Relaxed structures: I4/mcm Cr5B3(101) on P-4m2 AlGaAs2(112) [zincblende (110)]

3 cells of Cr5B3(101) on 2 of AlGaAs2(112), with [1-3-1] along [20-1]; the film is strained by +0.7% and −1.2% in the plane and +0.2% along its normal. The learned potential PET-MAD placed the film on the substrate, for up to three pairs of terminations. DFT then relaxed up to 6 Å on each side of the interface, with the rest of the substrate held and the rest of the film rigid, and the same atoms of each slab alone.

The strained slab of I4/mcm Cr5B3(101) alone (45 B and 75 Cr atoms), relaxed in r2SCAN+rVV10:
120
Lattice="5.6511 8.0066 0 -5.6511 8.0066 0 0 0 25.6" pbc="T T F"
B -1.324 5.758 7.284
B 4.327 8.427 7.284
B -1.324 11.096 7.284
Cr -2.635 4.056 7.463
Cr 3.016 6.725 7.463
Cr -2.635 9.394 7.463
B 1.193 2.392 7.588
B 1.193 7.729 7.588
B 1.193 13.067 7.588
Cr 2.601 3.853 8.134
Cr 0.873 5.704 8.094
Cr -3.05 6.522 8.134
Cr -4.778 8.373 8.094
Cr 2.601 9.191 8.134
Cr 0.873 11.042 8.094
Cr -0.797 2.035 8.411
Cr -0.797 7.373 8.411
Cr -0.797 12.711 8.411
B 0.538 3.65 8.545
B 0.538 8.988 8.545
B 0.538 14.326 8.545
Cr -1.249 4.705 9.072
Cr 4.402 7.374 9.072
Cr -1.249 10.043 9.072
B 3.051 5.627 9.355
B -2.6 8.296 9.355
B 3.051 10.964 9.355
Cr 1.71 7.413 9.681
Cr -3.941 10.082 9.681
Cr 1.71 12.75 9.681
B -0.071 0.928 9.989
B -0.071 6.266 9.989
B -0.071 11.603 9.989
Cr 1.309 4.732 10.394
Cr -4.342 7.401 10.394
Cr 1.309 10.069 10.394
Cr -0.363 2.986 10.551
Cr -0.363 8.324 10.551
Cr -0.363 13.662 10.551
Cr -2.118 6.57 10.671
Cr 3.533 9.239 10.671
Cr -2.118 11.908 10.671
B -0.703 5.025 11.118
B 4.948 7.694 11.118
B -0.703 10.363 11.118
Cr -2.531 3.894 11.413
Cr 3.12 6.562 11.413
Cr -2.531 9.231 11.413
B 1.782 2.989 11.731
B -3.869 5.658 11.731
B 1.782 8.326 11.731
Cr 0.433 1.227 12.048
Cr 0.433 6.565 12.048
Cr 0.433 11.902 12.048
B -1.388 2.352 12.361
B -1.388 7.689 12.361
B -1.388 13.027 12.361
Cr 0.024 3.896 12.802
Cr 0.024 9.233 12.802
Cr 0.024 14.571 12.802
Cr -1.696 5.653 12.922
Cr 3.955 8.322 12.922
Cr -1.696 10.99 12.922
Cr 2.236 4.739 13.04
Cr -3.415 7.408 13.04
Cr 2.236 10.077 13.04
B -2.003 3.615 13.482
B 3.648 6.284 13.482
B -2.003 8.953 13.482
Cr 1.835 7.411 13.78
Cr -3.816 10.08 13.78
Cr 1.835 12.749 13.78
B 0.497 5.651 14.099
B -5.155 8.32 14.099
B 0.496 10.989 14.099
Cr -0.855 2.071 14.42
Cr -0.855 7.409 14.42
Cr -0.855 12.747 14.42
B -2.679 6.293 14.736
B 2.973 8.962 14.736
B -2.679 11.631 14.736
Cr -1.258 4.749 15.144
Cr 4.394 7.418 15.144
Cr -1.257 10.087 15.144
Cr 2.66 5.654 15.318
Cr -2.991 8.323 15.318
Cr 2.66 10.992 15.318
Cr 0.968 3.923 15.429
Cr 0.968 9.261 15.429
Cr 0.968 14.599 15.429
B -3.29 5.042 15.841
B 2.361 7.71 15.841
B -3.29 10.379 15.841
Cr 0.557 1.222 16.114
Cr 0.557 6.56 16.114
Cr 0.557 11.898 16.114
B -0.804 3.01 16.423
B -0.804 8.348 16.423
B -0.804 13.686 16.423
Cr -2.082 6.557 16.796
Cr 3.569 9.226 16.796
Cr -2.082 11.895 16.796
B 1.732 4.985 17.317
B -3.919 7.654 17.317
B 1.732 10.323 17.317
Cr -2.559 3.926 17.426
Cr 3.092 6.595 17.426
Cr -2.559 9.264 17.426
Cr 1.209 2.938 17.603
Cr -0.381 4.841 17.6
Cr 5.27 7.51 17.6
Cr 1.209 8.276 17.603
Cr -0.381 10.178 17.6
Cr 1.209 13.613 17.603
B 1.065 6.284 18.217
B -4.586 8.953 18.217
B 1.065 11.621 18.217
Cr -0.736 2.036 18.308
Cr -0.736 7.374 18.308
Cr -0.736 12.711 18.308
